Relaxed surfaces of CmTi2O6 (C2/m)

Miller indices refer to the conventional cell with roughly a = 9.8 Å, b = 3.8 Å, c = 6.9 Å, beta = 119.2°. A slab's termination, or an adsorbate's site, needn't be the most stable one. Unless it was free, the lattice is the bulk crystal's, which may come from another functional.

A (10-1) slab with H added as an adsorbate (Cm12HO72Ti24, net moment 71 μB), relaxed in r2SCAN+U with the first 36 atoms held:
109
Lattice="9.6613 0 0 3.5628 13.5491 0 0 0 24.3493" pbc="T T F"
O 6.716 0.697 6.372
O 5.191 4.085 6.37
O 3.665 7.476 6.371
O 11.802 10.862 6.372
O 3.84 1.471 6.709
O 2.314 4.861 6.71
O 10.449 8.248 6.709
O 8.924 11.635 6.708
O 9.358 1.911 7.085
Ti 3.586 3.383 7.123
O 7.834 5.297 7.082
Ti 2.062 6.771 7.124
O 6.308 8.687 7.083
Ti 10.196 10.158 7.123
O 4.784 12.074 7.085
Ti 8.675 13.547 7.123
Cm 1.627 0.598 7.645
Cm 9.763 3.985 7.645
Cm 8.238 7.371 7.644
Cm 6.715 10.76 7.646
Ti 7.683 1.137 7.816
Ti 6.158 4.524 7.811
Ti 4.634 7.912 7.813
Ti 3.108 11.298 7.813
O 1.972 2.669 8.048
O 10.106 6.056 8.049
O 8.582 9.443 8.05
O 7.059 12.83 8.053
O 7.271 2.98 8.271
O 5.747 6.367 8.268
O 4.22 9.754 8.271
O 12.359 13.141 8.272
O 5.956 0.396 8.66
O 4.431 3.781 8.658
O 2.906 7.166 8.659
O 11.041 10.557 8.659
O 1.236 0.438 9.81
O 9.375 3.823 9.824
O 7.855 7.195 9.812
O 6.337 10.58 9.819
O 8.062 1.271 10.002
O 6.547 4.662 10.01
O 5.017 8.057 10.005
O 3.505 11.447 9.997
Ti 7.607 3.096 10.376
Ti 6.074 6.486 10.373
Ti 4.552 9.879 10.377
Ti 12.679 13.255 10.382
O 3.646 1.551 10.618
O 2.107 4.949 10.649
O 10.257 8.308 10.636
O 8.73 11.722 10.631
Cm 5.584 0.274 10.925
Cm 4.056 3.657 10.906
Cm 2.546 7.05 10.93
Cm 10.655 10.417 10.917
O 6.008 2.372 11.219
O 4.479 5.759 11.191
O 2.958 9.165 11.205
O 11.091 12.521 11.207
Ti 2.055 0.835 11.451
Ti 10.183 4.222 11.482
Ti 8.658 7.594 11.464
Ti 7.146 11 11.464
O 1.61 2.655 11.833
O 8.211 9.435 11.821
O 6.681 12.827 11.825
O 9.673 6.018 11.854
O 0.269 0.111 12.032
O 8.422 3.421 12.037
O 6.865 6.902 12.023
O 5.345 10.311 12.039
O 5.186 0.258 13.206
O 3.719 3.563 13.168
O 2.188 6.912 13.176
O 10.383 10.217 13.2
O 8.974 7.738 13.536
O 7.557 11.147 13.525
O 2.363 0.944 13.576
O 10.54 4.354 13.554
O 6.187 4.656 13.835
O 4.648 8.044 13.812
Ti 2.005 2.838 13.996
Ti 8.572 9.553 14.008
Ti 7.071 12.953 14.017
O 7.71 0.965 14.144
Ti 10.041 6.169 14.082
O 12.693 11.538 14.068
Cm 0.052 0.016 14.232
Cm 8.002 3.303 14.215
Cm 6.539 6.744 14.212
Cm 4.969 10.091 14.209
O 10.013 2.078 14.735
Ti 4.546 3.975 14.711
Ti 3.009 7.254 14.716
Ti 5.992 0.635 14.766
O 8.473 5.518 14.831
O 6.916 8.857 14.756
Ti 11.179 10.53 14.764
O 5.447 12.13 14.757
O 5.764 2.481 15.148
O 4.309 5.85 15.146
O 2.768 9.165 15.167
O 2.945 3.268 15.458
O 11.091 6.608 15.492
O 9.54 9.906 15.49
O 10.507 12.386 15.533
O 7.97 13.358 15.503
H 9.784 12.054 16.087
